Relaxed surfaces of W2TeSe3 (R3m)

Miller indices refer to the conventional cell with roughly a = 6.7 Å, c = 21.5 Å. A slab's termination, or an adsorbate's site, needn't be the most stable one. Unless it was free, the lattice is the bulk crystal's, which may come from another functional.

A (0001) slab (12 Se, 4 Te and 8 W atoms), relaxed in r2SCAN with the first 8 atoms held:
24
Lattice="6.7486 0 0 -3.3743 5.8445 0 0 0 25.512" pbc="T T F"
Se -1.683 2.925 10.858
Se 1.683 2.925 10.858
Se 0 5.839 10.858
Te 0 0 11.041
Te 0 3.896 14.471
Se 1.698 0.98 14.659
Se 5.051 0.98 14.659
Se 3.374 3.884 14.659
Te 0 0 7.37
Se -1.679 2.927 7.558
Se 1.679 2.927 7.558
Se 0 5.834 7.558
W 1.731 0.999 9.206
W 5.017 0.999 9.206
W 3.374 3.846 9.206
W 0 3.896 9.21
W 0 1.897 16.307
W 3.374 1.948 16.312
W -1.731 4.896 16.307
W 1.731 4.896 16.307
Se 1.693 0.978 17.958
Se 5.055 0.978 17.958
Se 3.374 3.889 17.958
Te 0 3.896 18.143

A (11-20) slab (24 Se, 8 Te and 16 W atoms), relaxed in r2SCAN:
48
Lattice="8.0996 0 0 2.4767 10.2476 0 0 0 28.2459" pbc="T T F"
Se 6.753 2.456 6.524
Se 3.996 7.488 7.155
W 5.876 4.06 7.993
Te 1.17 0.699 8.582
Te 9.368 9.634 8.581
W 6.901 2.185 9.137
Se 3.739 4.243 9.132
Se 6.864 5.961 9.137
W 4.418 6.71 9.226
Se 2.392 6.867 10.702
Se 5.376 8.504 10.702
Se 5.154 1.758 10.781
Se 8.196 3.429 10.781
W 2.991 9.311 10.773
W 5.757 4.268 10.88
Se 1.444 0.802 12.33
Se 9.121 9.465 12.327
W 7.163 1.71 12.382
W 4.335 6.858 12.414
Te 3.631 4.25 12.546
Te 6.912 6.051 12.547
W 2.931 9.412 14.014
Se 5.273 1.785 14.114
Se 8.109 3.345 14.12
Se 2.462 6.909 14.132
Se 5.298 8.469 14.126
W 5.743 4.289 14.232
Te 1.624 0.927 15.699
Te 8.919 9.374 15.7
W 7.146 1.734 15.832
Se 3.833 4.341 15.919
Se 6.733 5.926 15.916
W 4.352 6.834 15.864
W 2.945 9.392 17.366
Se 5.203 1.743 17.544
Se 8.188 3.38 17.544
W 5.803 4.187 17.473
Se 2.342 6.882 17.465
Se 5.384 8.553 17.465
W 7.229 1.587 19.02
Se 1.576 0.837 19.109
W 4.089 7.309 19.109
Se 9.027 9.366 19.114
Te 4.08 4.51 19.665
Te 6.458 5.823 19.664
W 3.064 9.184 20.253
Se 6.807 2.365 21.091
Se 3.942 7.58 21.722

A (01-18) slab (30 Se, 10 Te and 20 W atoms), relaxed in r2SCAN with the first 29 atoms held:
60
Lattice="6.7486 0 0 0 17.1266 0 0 0 28.8165" pbc="T T F"
Te 0 9.593 11.754
W 1.643 4.423 12.092
W 5.106 4.423 12.092
Se 1.676 0.177 12.216
Se 5.072 0.177 12.216
Se 1.691 6.86 12.798
Se 5.057 6.86 12.798
W 0 1.743 13.321
W 3.374 1.693 13.335
Te 0 14.56 13.259
Se 3.374 14.627 13.436
Se 0 4.194 14.012
Te 3.374 4.274 14.177
W 1.732 16.231 14.515
W 5.017 16.231 14.515
Se 1.698 11.985 14.64
Se 5.051 11.985 14.64
Se 1.683 1.541 15.221
Se 5.066 1.541 15.221
Te 3.374 9.242 15.683
W 3.374 13.551 15.744
W 0 13.502 15.759
Se 0 9.308 15.859
Se 3.374 16.002 16.435
Te 0 16.082 16.6
W 1.643 10.913 16.938
W 5.106 10.913 16.938
Se 1.676 6.666 17.063
Se 5.072 6.666 17.063
Se 1.707 10.243 5.924
Se 5.042 10.243 5.924
W 0 10.43 7.776
W 3.374 10.397 7.81
Te 0 7.72 8.022
Se 3.374 7.941 8.305
Se 1.688 11.751 9.132
Se 5.06 11.751 9.132
W 1.584 9.25 9.63
W 5.165 9.25 9.63
Se 1.701 5.448 9.792
Se 5.047 5.448 9.792
Te 3.374 2.743 10.842
W 0 7.011 10.862
W 3.374 7.036 10.869
Se 0 2.814 11.017
Se 3.374 9.515 11.44
Se 1.693 13.35 17.643
Se 5.056 13.35 17.643
W 0 8.221 18.177
W 3.374 8.185 18.197
Se 3.374 4.007 18.282
Te 0 3.688 18.709
Se 0 10.68 18.854
Te 3.374 10.766 19.025
W 1.829 5.648 19.351
W 4.919 5.648 19.351
Se 1.667 8.049 20.093
Se 5.081 8.049 20.093
Te 0 4.79 21.21
Se 3.374 5.39 21.292

A (01-15) slab (24 Se, 8 Te and 16 W atoms), relaxed in r2SCAN with the first 21 atoms held:
48
Lattice="6.7486 0 0 3.3743 12.0542 0 0 0 29.6082" pbc="T T F"
Te 3.374 1.575 11.91
Te 3.374 6.744 12.386
Se 6.749 6.845 12.545
W 5.106 8.633 13.28
W 8.391 8.633 13.28
Se 5.057 11.162 13.482
Se 8.44 11.162 13.482
Se 1.676 4.498 14.256
Se 5.072 4.498 14.256
W 3.374 6.209 15.047
W 6.749 6.255 15.023
Se 6.749 8.794 15.207
Te 3.374 8.906 15.353
Te 6.749 2.021 15.829
Se 3.374 2.122 15.988
W 1.732 3.91 16.723
W 5.017 3.91 16.723
Se 5.066 6.439 16.924
Se 8.431 6.439 16.924
Se 5.072 11.83 17.698
Se 8.425 11.83 17.698
Se 1.668 1.044 6.07
Se 5.081 1.044 6.07
W 3.374 1.6 7.846
W 6.749 1.573 7.885
Te 6.749 11.05 8.632
Se 1.685 3.167 8.909
Se 5.063 3.167 8.909
Se 3.374 11.32 8.863
W 1.788 0.816 9.898
W 4.961 0.816 9.898
Se 5.048 9.177 10.821
Se 8.449 9.177 10.821
Se 6.749 1.438 11.621
W 3.374 10.948 11.556
W 6.749 10.922 11.555
W 3.374 1.523 18.478
W 6.749 1.492 18.505
Se 3.374 4.066 18.647
Te 6.749 4.186 18.797
Se 3.374 9.469 19.427
Te 6.749 9.24 19.907
W 4.92 11.29 20.144
W 8.577 11.29 20.144
Se 1.707 1.737 20.389
Se 5.041 1.737 20.389
Te 6.749 10.821 22.138
Se 3.374 11.427 22.098
